Relaxed structures from a DFT study of Zn at the coincidence interface of Mo(110) with Al-terminated α-Al2O3(0001)

They can include metastable forms and reference structures, such as a clean host or a free molecule. Learned potentials proposed many of the starting structures, and made any amorphous part.

A periodic cell (Al32Mo69O48Zn), relaxed in r2SCAN with the first 27 atoms held:
150
Lattice="6.3667 5.1451 0 -5.4572 7.7176 0 0.1768 0.0924 24.0714" pbc="T T T"
O 5.239 6.445 20.442
O 1.099 3.025 20.467
O 3.167 4.872 20.519
O 0.704 5.77 20.513
O -1.648 6.896 20.548
O 0.429 8.667 20.546
O -2.083 9.647 20.523
O 0.149 11.355 20.457
O -1.373 4.248 20.568
O 2.981 7.551 20.59
O -4.165 8.044 20.561
O 2.474 10.257 20.609
Al -0.515 2.808 21.089
Al 4.003 3.462 21.083
Al -3.272 6.664 21.111
Al 1.34 7.282 21.09
Mo -1.256 5.036 23.339
Mo 3.264 7.663 23.337
Mo 2.335 2.534 23.378
Mo 1.412 5.126 23.393
Mo -4.881 7.73 23.399
Mo 2.358 10.253 23.37
Mo 4.191 5.142 23.454
Mo -2.11 7.685 23.47
Mo -0.348 10.283 23.501
Mo 0.545 7.733 23.584
Mo -0.367 2.527 23.663
Mo 1.307 1.141 1.521
Mo -2.377 3.747 1.502
Mo 3.083 3.729 1.488
Mo 0.391 3.757 1.548
Mo -3.249 6.303 1.48
Mo -0.541 6.293 1.532
Mo 2.196 6.313 1.506
Mo -1.459 8.902 1.548
Mo 1.316 8.88 1.541
Mo 0.394 11.45 1.495
Mo 4.893 6.281 1.57
Mo -0.533 2.443 3.759
Mo 2.196 2.443 3.769
Mo -1.448 5.009 3.753
Mo 1.285 5.01 3.752
Mo 4.018 5.006 3.752
Mo -5.069 7.585 3.763
Mo -2.349 7.582 3.768
Mo 0.376 7.584 3.764
Mo 3.104 7.59 3.774
Mo -0.532 10.162 3.752
Mo 2.197 10.162 3.76
Mo 1.275 1.143 5.978
Mo -2.347 3.721 5.994
Mo 0.371 3.718 5.999
Mo 3.108 3.721 5.987
Mo -3.253 6.288 5.989
Mo -0.52 6.3 5.993
Mo 2.204 6.293 5.983
Mo 4.921 6.289 5.992
Mo -1.451 8.866 5.99
Mo 1.28 8.863 6.002
Mo 0.383 11.427 5.999
Mo -0.535 2.426 8.21
Mo 2.214 2.43 8.222
Mo -1.441 5.004 8.23
Mo 1.298 5.013 8.216
Mo 4.01 4.988 8.199
Mo -5.094 7.549 8.193
Mo -2.365 7.58 8.203
Mo 0.386 7.588 8.192
Mo 3.104 7.566 8.231
Mo -0.523 10.141 8.233
Mo 2.211 10.126 8.238
Mo 1.157 1.093 10.388
Mo 0.514 3.786 10.439
Mo 4.841 6.122 10.389
Mo -3.224 6.342 10.435
Mo -0.518 6.349 10.428
Mo 2.217 6.266 10.377
Mo 0.392 11.367 10.439
Mo 3.115 3.63 10.492
Mo -2.28 3.688 10.467
Mo -1.45 8.868 10.466
Mo 1.345 8.877 10.498
Zn -0.635 2.459 12.289
Mo 2.216 1.956 12.371
Mo -1.404 5.052 12.392
Mo 2.4 10.341 12.457
Al 2.965 7.703 12.894
Al 1.607 4.666 13.182
Al 6.119 5.2 13.236
Al -0.938 8.498 13.324
O 2.277 6.232 13.836
O 0.474 1.635 13.946
O 1.902 8.816 13.944
O 2.459 3.298 14.011
O -0.02 4.45 13.979
O -0.236 7.059 14.029
O 4.392 7.629 13.961
O -2.647 8.401 14.003
O 1.638 11.606 13.951
O 4.601 5.026 14.057
O -2.325 5.598 14.064
O -0.394 9.987 14.089
Al 4.068 3.535 14.913
Al -0.55 2.918 14.988
Al -3.243 6.841 14.963
Al 1.265 7.371 14.975
Al 3.801 6.236 15.242
Al 1.925 1.819 15.332
Al -0.839 5.683 15.29
Al 1.007 10.117 15.293
O 3.185 4.713 16.127
O -4.096 7.958 16.137
O 0.896 3.083 16.174
O -1.366 4.089 16.159
O 0.754 5.976 16.156
O 5.317 6.654 16.18
O -1.835 6.952 16.219
O 2.74 7.532 16.158
O 0.487 8.55 16.197
O -1.979 9.866 16.201
O 2.561 10.505 16.18
O 0.02 11.418 16.208
Al 1.619 4.606 17.046
Al 3.414 9.089 17.037
Al 6.151 5.242 17.051
Al -1.125 8.467 17.084
Al 4.099 3.482 17.547
Al -0.456 2.849 17.581
Al -3.186 6.688 17.585
Al 1.359 7.35 17.57
O 0.409 1.437 18.335
O 0.217 4.398 18.343
O 4.76 5.032 18.326
O 2.482 3.389 18.351
O -2.342 5.305 18.399
O 2.222 5.965 18.363
O -0.257 7.223 18.387
O 4.293 7.895 18.377
O -2.525 8.237 18.376
O 2.042 8.88 18.382
O -0.522 9.786 18.369
O 1.575 11.725 18.384
Al 1.909 1.77 19.386
Al -0.791 5.645 19.405
Al 3.763 6.289 19.377
Al 1.002 10.114 19.407
Al 1.65 4.525 19.623
Al 6.166 5.151 19.632
Al -1.104 8.386 19.673
Al 3.474 9.051 19.669

A periodic cell (Al32Mo69O48Zn), relaxed in r2SCAN with the first 27 atoms held:
150
Lattice="6.3667 5.1451 0 -5.4572 7.7176 0 0.1768 0.0924 24.0714" pbc="T T T"
O 5.239 6.445 20.442
O 1.099 3.025 20.467
O 3.167 4.872 20.519
O 0.704 5.77 20.513
O -1.648 6.896 20.548
O 0.429 8.667 20.546
O -2.083 9.647 20.523
O 0.149 11.355 20.457
O -1.373 4.248 20.568
O 2.981 7.551 20.59
O -4.165 8.044 20.561
O 2.474 10.257 20.609
Al -0.515 2.808 21.089
Al 4.003 3.462 21.083
Al -3.272 6.664 21.111
Al 1.34 7.282 21.09
Mo -1.256 5.036 23.339
Mo 3.264 7.663 23.337
Mo 2.335 2.534 23.378
Mo 1.412 5.126 23.393
Mo -4.881 7.73 23.399
Mo 2.358 10.253 23.37
Mo 4.191 5.142 23.454
Mo -2.11 7.685 23.47
Mo -0.348 10.283 23.501
Mo 0.545 7.733 23.584
Mo -0.367 2.527 23.663
Mo 1.31 1.155 1.52
Mo 3.084 3.743 1.488
Mo -2.377 3.757 1.502
Mo 0.387 3.769 1.546
Mo -3.251 6.313 1.48
Mo -0.542 6.305 1.534
Mo 2.195 6.324 1.505
Mo -1.458 8.913 1.548
Mo 1.312 8.893 1.54
Mo 0.395 11.464 1.497
Mo 4.89 6.293 1.572
Mo -0.531 2.462 3.76
Mo 2.19 2.462 3.766
Mo -1.454 5.035 3.751
Mo 1.285 5.033 3.756
Mo 4.011 5.031 3.757
Mo -5.081 7.603 3.758
Mo -2.356 7.605 3.768
Mo 0.376 7.607 3.761
Mo 3.098 7.618 3.773
Mo -0.54 10.184 3.756
Mo 2.192 10.185 3.758
Mo 1.278 1.184 5.992
Mo -2.356 3.748 5.986
Mo 0.36 3.76 5.98
Mo 3.107 3.756 5.994
Mo -3.261 6.331 5.989
Mo -0.526 6.331 5.995
Mo 2.192 6.324 5.982
Mo 4.913 6.321 5.989
Mo -1.446 8.902 5.983
Mo 1.267 8.905 6.012
Mo 0.378 11.466 5.995
Mo -0.546 2.464 8.205
Mo 2.193 2.461 8.163
Mo 1.309 5.043 8.226
Mo 3.997 5.028 8.201
Mo -1.444 5.052 8.208
Mo -5.121 7.586 8.216
Mo -2.357 7.611 8.203
Mo 0.38 7.633 8.179
Mo 3.102 7.605 8.236
Mo 2.192 10.178 8.22
Mo -0.571 10.198 8.273
Mo 1.212 1.17 10.355
Mo -2.325 3.76 10.418
Mo 0.474 3.813 10.386
Mo -3.226 6.371 10.422
Mo -0.515 6.39 10.42
Mo 2.183 6.366 10.361
Mo -1.453 8.879 10.444
Mo 0.473 11.469 10.431
Mo 4.89 6.262 10.494
Mo 1.305 8.918 10.503
Zn 3.211 3.792 10.609
Mo 2.161 1.925 12.402
Mo -0.439 2.634 12.359
Mo -1.393 5.059 12.388
Mo 2.343 10.329 12.438
Al 2.991 7.679 12.846
Al 1.648 4.66 13.147
Al 6.076 5.11 13.148
Al -0.921 8.47 13.284
O 2.309 6.212 13.843
O 0.474 1.561 13.936
O 0.006 4.348 13.939
O 4.434 7.62 13.938
O 1.927 8.786 13.921
O 2.47 3.279 14.006
O -0.223 7.016 14.008
O -2.631 8.371 13.997
O 1.627 11.579 13.967
O 4.597 4.991 14.059
O -2.308 5.573 14.07
O -0.385 9.949 14.09
Al 4.079 3.501 14.914
Al -3.244 6.818 14.951
Al 1.281 7.353 14.957
Al -0.559 2.887 15.065
Al 3.796 6.192 15.236
Al 1.946 1.791 15.342
Al -0.846 5.681 15.293
Al 1.016 10.102 15.288
O 3.188 4.684 16.131
O 0.76 5.947 16.134
O 2.754 7.515 16.147
O -4.091 7.941 16.134
O 0.902 3.051 16.182
O -1.36 4.085 16.165
O 5.309 6.63 16.183
O -1.832 6.943 16.218
O 0.499 8.526 16.188
O -1.969 9.847 16.202
O 2.567 10.488 16.179
O 0.023 11.396 16.211
Al 1.624 4.592 17.049
Al 3.416 9.079 17.042
Al 6.156 5.22 17.053
Al -1.113 8.452 17.086
Al -0.446 2.838 17.623
Al 4.101 3.472 17.55
Al -3.181 6.681 17.584
Al 1.365 7.343 17.565
O 0.415 1.423 18.339
O 0.22 4.392 18.344
O 4.763 5.024 18.325
O 2.482 3.38 18.351
O -2.339 5.298 18.399
O 2.224 5.957 18.357
O -0.252 7.214 18.381
O 4.295 7.888 18.378
O -2.521 8.23 18.375
O 2.046 8.872 18.378
O -0.517 9.777 18.367
O 1.578 11.719 18.381
Al 1.913 1.762 19.396
Al -0.792 5.645 19.412
Al 3.761 6.283 19.382
Al 1.003 10.11 19.412
Al 1.652 4.523 19.628
Al 6.167 5.148 19.635
Al -1.102 8.385 19.676
Al 3.473 9.05 19.675

A slab (Al32Mo70O48Zn), relaxed in r2SCAN with the first 27 atoms held:
151
Lattice="6.3667 5.1451 0 -5.4572 7.7176 0 0 0 35.6" pbc="T T F"
O 1.099 3.025 13.116
O 5.239 6.445 13.091
O 0.149 11.355 13.106
O -1.373 4.248 13.217
O 3.167 4.872 13.168
O 0.704 5.77 13.162
O -1.648 6.896 13.197
O 2.981 7.551 13.239
O -4.165 8.044 13.21
O 0.429 8.667 13.195
O -2.083 9.647 13.171
O 2.474 10.257 13.258
Al -0.515 2.808 13.738
Al 4.003 3.462 13.732
Al 1.34 7.282 13.739
Al -3.272 6.664 13.76
Mo 2.335 2.534 16.026
Mo -1.256 5.036 15.988
Mo 1.412 5.126 16.042
Mo -4.881 7.73 16.048
Mo 3.264 7.663 15.986
Mo 2.358 10.253 16.019
Mo 4.191 5.142 16.103
Mo -2.11 7.685 16.119
Mo 0.545 7.733 16.233
Mo -0.348 10.283 16.15
Mo -0.367 2.527 16.312
Al 1.684 4.624 6.51
Al 6.235 5.263 6.5
Al -1.047 8.481 6.504
Al 3.499 9.127 6.514
O 2.569 3.195 6.647
O 0.497 1.674 6.664
O 0.028 4.401 6.686
O 4.578 5.042 6.676
O -2.232 5.535 6.676
O 2.314 6.181 6.669
O -0.164 7.057 6.665
O 4.385 7.702 6.653
O -2.702 8.254 6.683
O 1.844 8.899 6.694
O -0.41 10.032 6.669
O 1.659 11.553 6.659
Al 4.071 3.538 7.548
Al -0.478 2.894 7.553
Al -3.207 6.753 7.563
Al 1.34 7.395 7.566
Al 1.954 1.799 7.814
Al -0.776 5.657 7.825
Al 3.773 6.303 7.813
Al 1.044 10.157 7.826
O 0.932 3.06 8.835
O -1.36 4.055 8.811
O 3.188 4.698 8.789
O 0.764 5.971 8.832
O 5.309 6.617 8.82
O -4.088 7.906 8.801
O 0.462 8.55 8.822
O -1.965 9.823 8.826
O 2.582 10.464 8.843
O 0.022 11.415 8.839
O -1.801 6.912 8.856
O 2.75 7.563 8.853
Al 1.613 4.587 9.694
Al 6.155 5.235 9.693
Al -1.126 8.442 9.715
Al 3.429 9.084 9.721
Al -0.458 2.836 10.157
Al 4.092 3.468 10.153
Al -3.196 6.685 10.169
Al 1.35 7.338 10.168
O 0.399 1.43 10.992
O 2.493 3.373 11.015
O 0.218 4.381 11.002
O 4.761 5.015 10.982
O 2.218 5.961 11.027
O -0.249 7.217 11.05
O 4.309 7.889 11.043
O -2.524 8.224 11.027
O -0.529 9.782 11.023
O 1.581 11.708 11.044
O -2.349 5.306 11.06
O 2.038 8.868 11.052
Al 1.915 1.78 11.989
Al -0.788 5.644 12.014
Al 3.771 6.29 11.987
Al 1.005 10.122 12.015
Al 1.652 4.528 12.254
Al 6.171 5.154 12.259
Al -1.102 8.386 12.297
Al 3.473 9.05 12.308
Mo 1.486 1.243 18.243
Mo -2.201 3.845 18.224
Mo 3.26 3.831 18.204
Mo -3.075 6.401 18.2
Mo 2.372 6.41 18.224
Mo 0.568 11.55 18.218
Mo 0.564 3.855 18.265
Mo -0.366 6.392 18.252
Mo 5.072 6.381 18.287
Mo -1.284 9 18.265
Mo 1.491 8.979 18.256
Mo -0.357 2.548 20.479
Mo 2.372 2.546 20.485
Mo -1.274 5.117 20.469
Mo 1.463 5.114 20.474
Mo 4.188 5.117 20.477
Mo -4.896 7.691 20.48
Mo -2.175 7.689 20.484
Mo 0.553 7.69 20.482
Mo 3.278 7.696 20.487
Mo -0.36 10.27 20.466
Mo 2.373 10.27 20.475
Mo 1.45 1.258 22.704
Mo -2.173 3.825 22.703
Mo 0.552 3.836 22.706
Mo 3.287 3.835 22.713
Mo -3.081 6.404 22.699
Mo -0.35 6.406 22.701
Mo 2.369 6.405 22.706
Mo 5.098 6.4 22.707
Mo -1.279 8.982 22.715
Mo 1.451 8.977 22.711
Mo 0.56 11.546 22.708
Mo -0.355 2.542 24.944
Mo -1.265 5.114 24.922
Mo 4.186 5.114 24.912
Mo -4.916 7.678 24.93
Mo -2.159 7.714 24.912
Mo 0.551 7.703 24.917
Mo 3.276 7.665 24.943
Mo 2.376 10.243 24.919
Mo 2.36 2.552 24.953
Mo 1.466 5.141 24.952
Mo -0.359 10.276 24.957
Mo 3.257 3.815 27.145
Mo -3.102 6.403 27.077
Mo 2.362 6.408 27.07
Mo 5.14 6.402 27.135
Mo -1.238 8.987 27.136
Mo 1.473 8.973 27.137
Mo 0.539 11.539 27.106
Mo 1.49 1.259 27.216
Mo -2.204 3.808 27.197
Mo 0.524 3.863 27.183
Mo -0.391 6.428 27.157
Mo -0.289 2.565 29.114
Mo 2.215 2.653 29.108
Mo -1.373 5.114 29.115
Mo 2.526 10.448 29.066
Zn -2.398 7.742 29.274

A slab (Al32Mo69O48Zn), relaxed in r2SCAN with the first 27 atoms held:
150
Lattice="6.3667 5.1451 0 -5.4572 7.7176 0 0 0 35.6" pbc="T T F"
O 1.099 3.025 13.116
O 5.239 6.445 13.091
O 0.149 11.355 13.106
O -1.373 4.248 13.217
O 3.167 4.872 13.168
O 0.704 5.77 13.162
O -1.648 6.896 13.197
O 2.981 7.551 13.239
O -4.165 8.044 13.21
O 0.429 8.667 13.195
O -2.083 9.647 13.171
O 2.474 10.257 13.258
Al -0.515 2.808 13.738
Al 4.003 3.462 13.732
Al 1.34 7.282 13.739
Al -3.272 6.664 13.76
Mo 2.335 2.534 16.026
Mo -1.256 5.036 15.988
Mo 1.412 5.126 16.042
Mo -4.881 7.73 16.048
Mo 3.264 7.663 15.986
Mo 2.358 10.253 16.019
Mo 4.191 5.142 16.103
Mo -2.11 7.685 16.119
Mo 0.545 7.733 16.233
Mo -0.348 10.283 16.15
Mo -0.367 2.527 16.312
Al 1.685 4.624 6.51
Al 6.235 5.263 6.5
Al -1.048 8.481 6.503
Al 3.499 9.127 6.514
O 2.569 3.195 6.646
O 0.497 1.675 6.664
O 0.028 4.401 6.686
O 4.578 5.043 6.675
O -2.232 5.535 6.676
O 2.314 6.181 6.668
O -0.164 7.057 6.665
O 4.385 7.702 6.652
O -2.702 8.254 6.683
O 1.844 8.899 6.693
O -0.41 10.033 6.669
O 1.659 11.553 6.659
Al 4.071 3.538 7.548
Al -0.478 2.895 7.553
Al -3.207 6.753 7.562
Al 1.34 7.395 7.565
Al 1.954 1.799 7.814
Al -0.776 5.657 7.825
Al 3.773 6.303 7.813
Al 1.044 10.157 7.826
O 0.932 3.06 8.835
O -1.36 4.055 8.81
O 3.187 4.698 8.788
O 0.764 5.972 8.831
O 5.309 6.617 8.82
O -4.088 7.906 8.801
O 0.462 8.551 8.822
O -1.965 9.823 8.826
O 2.582 10.464 8.842
O 0.022 11.415 8.839
O -1.801 6.913 8.855
O 2.75 7.563 8.852
Al 1.613 4.588 9.694
Al 6.154 5.234 9.693
Al -1.127 8.442 9.714
Al 3.43 9.085 9.72
Al -0.458 2.836 10.157
Al 4.092 3.468 10.153
Al -3.196 6.686 10.169
Al 1.35 7.338 10.168
O 0.399 1.43 10.992
O 2.493 3.373 11.015
O 0.217 4.381 11.002
O 4.761 5.015 10.982
O 2.218 5.961 11.027
O -0.249 7.217 11.049
O 4.309 7.889 11.043
O -2.524 8.224 11.027
O -0.529 9.782 11.023
O 1.581 11.708 11.044
O -2.349 5.306 11.06
O 2.038 8.868 11.052
Al 1.914 1.779 11.99
Al -0.788 5.644 12.014
Al 3.77 6.29 11.987
Al 1.005 10.122 12.015
Al 1.652 4.527 12.254
Al 6.171 5.154 12.259
Al -1.101 8.386 12.297
Al 3.473 9.05 12.307
Mo 1.485 1.242 18.242
Mo -2.203 3.844 18.227
Mo 3.26 3.831 18.207
Mo -3.074 6.403 18.199
Mo 2.372 6.41 18.224
Mo 0.568 11.546 18.219
Mo 0.564 3.854 18.263
Mo -0.364 6.391 18.252
Mo 5.073 6.379 18.285
Mo -1.285 9 18.264
Mo 1.491 8.979 18.256
Mo -0.355 2.547 20.479
Mo 2.369 2.544 20.486
Mo -1.275 5.116 20.465
Mo 1.464 5.117 20.48
Mo 4.191 5.113 20.471
Mo -4.897 7.687 20.484
Mo -2.177 7.684 20.485
Mo 0.551 7.691 20.478
Mo 3.283 7.694 20.48
Mo -0.36 10.267 20.465
Mo 2.37 10.264 20.481
Mo 1.452 1.256 22.7
Mo -2.169 3.831 22.709
Mo 0.547 3.834 22.709
Mo 3.292 3.832 22.71
Mo -3.075 6.404 22.703
Mo -0.352 6.406 22.706
Mo 2.369 6.395 22.694
Mo 5.092 6.4 22.716
Mo -1.28 8.98 22.718
Mo 1.464 8.979 22.706
Mo 0.558 11.546 22.709
Mo -0.348 2.545 24.935
Mo -1.266 5.116 24.941
Mo 1.485 5.134 24.932
Mo 4.193 5.11 24.911
Mo -4.907 7.671 24.931
Mo -2.175 7.716 24.92
Mo 0.544 7.678 24.905
Mo 3.279 7.672 24.947
Mo 2.374 10.268 24.918
Mo 2.349 2.564 24.95
Mo -0.359 10.261 24.957
Mo -2.261 3.763 27.148
Mo 3.23 3.815 27.139
Mo 2.367 6.383 27.08
Mo 5.136 6.398 27.137
Mo -0.318 6.483 27.05
Mo -1.254 8.979 27.118
Mo 1.459 8.986 27.116
Mo 1.478 1.241 27.162
Mo 0.49 3.891 27.225
Mo -3.048 6.378 27.182
Mo 0.579 11.559 27.167
Mo 2.266 10.273 28.955
Mo -0.225 2.518 29.107
Mo 2.199 2.491 29.062
Zn -1.29 5.089 29.133

A slab (Al32Mo70O48Zn), relaxed in r2SCAN with the first 27 atoms held:
151
Lattice="6.3667 5.1451 0 -5.4572 7.7176 0 0 0 35.6" pbc="T T F"
O 1.099 3.025 13.116
O 5.239 6.445 13.091
O 0.149 11.355 13.106
O -1.373 4.248 13.217
O 3.167 4.872 13.168
O 0.704 5.77 13.162
O -1.648 6.896 13.197
O 2.981 7.551 13.239
O -4.165 8.044 13.21
O 0.429 8.667 13.195
O -2.083 9.647 13.171
O 2.474 10.257 13.258
Al -0.515 2.808 13.738
Al 4.003 3.462 13.732
Al 1.34 7.282 13.739
Al -3.272 6.664 13.76
Mo 2.335 2.534 16.026
Mo -1.256 5.036 15.988
Mo 1.412 5.126 16.042
Mo -4.881 7.73 16.048
Mo 3.264 7.663 15.986
Mo 2.358 10.253 16.019
Mo 4.191 5.142 16.103
Mo -2.11 7.685 16.119
Mo 0.545 7.733 16.233
Mo -0.348 10.283 16.15
Mo -0.367 2.527 16.312
Al 1.684 4.624 6.508
Al 6.235 5.263 6.498
Al -1.048 8.481 6.502
Al 3.498 9.127 6.512
O 2.569 3.195 6.645
O 0.497 1.675 6.662
O 0.028 4.401 6.684
O 4.578 5.043 6.674
O -2.232 5.535 6.675
O 2.314 6.181 6.667
O -0.164 7.057 6.663
O 4.385 7.702 6.651
O -2.702 8.254 6.681
O 1.844 8.899 6.692
O -0.41 10.033 6.668
O 1.659 11.553 6.658
Al 4.071 3.538 7.546
Al -0.478 2.894 7.551
Al -3.207 6.753 7.561
Al 1.34 7.395 7.564
Al 1.954 1.799 7.811
Al -0.776 5.657 7.823
Al 3.773 6.303 7.811
Al 1.044 10.157 7.824
O 0.932 3.061 8.833
O -1.36 4.055 8.809
O 3.187 4.698 8.787
O 0.764 5.971 8.829
O 5.309 6.617 8.818
O -4.088 7.906 8.799
O 0.461 8.551 8.82
O -1.965 9.823 8.824
O 2.582 10.464 8.841
O 0.022 11.415 8.837
O -1.801 6.913 8.854
O 2.75 7.563 8.851
Al 1.613 4.588 9.692
Al 6.155 5.235 9.691
Al -1.126 8.442 9.713
Al 3.43 9.085 9.719
Al -0.458 2.836 10.155
Al 4.092 3.468 10.151
Al -3.196 6.685 10.167
Al 1.35 7.338 10.166
O 0.399 1.43 10.991
O 2.493 3.373 11.014
O 0.218 4.382 11.001
O 4.761 5.015 10.98
O 2.218 5.961 11.026
O -0.249 7.217 11.048
O 4.309 7.889 11.041
O -2.524 8.224 11.026
O -0.529 9.782 11.022
O 1.58 11.708 11.042
O -2.349 5.306 11.059
O 2.038 8.868 11.05
Al 1.915 1.78 11.988
Al -0.788 5.644 12.013
Al 3.77 6.29 11.986
Al 1.005 10.122 12.014
Al 1.652 4.527 12.253
Al 6.171 5.154 12.258
Al -1.102 8.386 12.296
Al 3.473 9.05 12.307
Mo 1.486 1.243 18.243
Mo -2.2 3.845 18.225
Mo 3.261 3.831 18.205
Mo -3.074 6.402 18.2
Mo 2.372 6.41 18.225
Mo 0.569 11.549 18.219
Mo 0.564 3.853 18.265
Mo -0.365 6.392 18.251
Mo 5.072 6.382 18.287
Mo -1.283 9 18.267
Mo 1.492 8.979 18.256
Mo -0.353 2.548 20.477
Mo 2.374 2.546 20.485
Mo -1.275 5.117 20.467
Mo 1.464 5.116 20.476
Mo 4.191 5.116 20.476
Mo -4.896 7.689 20.478
Mo -2.173 7.688 20.484
Mo 0.554 7.69 20.484
Mo 3.279 7.697 20.487
Mo -0.358 10.269 20.464
Mo 2.37 10.269 20.477
Mo 1.455 1.256 22.702
Mo -2.175 3.828 22.702
Mo 0.552 3.837 22.703
Mo 3.294 3.832 22.71
Mo -3.077 6.406 22.703
Mo -0.347 6.411 22.705
Mo 2.372 6.403 22.698
Mo 5.096 6.398 22.707
Mo -1.276 8.983 22.714
Mo 1.452 8.982 22.714
Mo 0.564 11.543 22.712
Mo -0.352 2.547 24.929
Mo 2.371 2.553 24.942
Mo -1.268 5.118 24.928
Mo 1.487 5.133 24.942
Mo 4.197 5.121 24.902
Mo -4.91 7.68 24.926
Mo -2.166 7.701 24.926
Mo 0.549 7.687 24.902
Mo 3.26 7.677 24.944
Mo 2.375 10.258 24.94
Mo -0.356 10.265 24.962
Mo -0.384 6.376 27.11
Mo 2.373 6.405 27.078
Mo 5.132 6.434 27.11
Mo -1.302 8.907 27.118
Mo 0.592 11.617 27.116
Mo 1.498 1.264 27.193
Mo -2.18 3.811 27.171
Mo 3.276 3.829 27.168
Mo 0.562 3.852 27.172
Mo -3.117 6.399 27.194
Mo 1.471 8.979 27.17
Mo -0.345 2.636 29.097
Mo 2.291 2.594 29.068
Mo -1.273 5.027 29.097
Mo 2.457 10.217 29.068
Zn -0.354 10.263 29.166
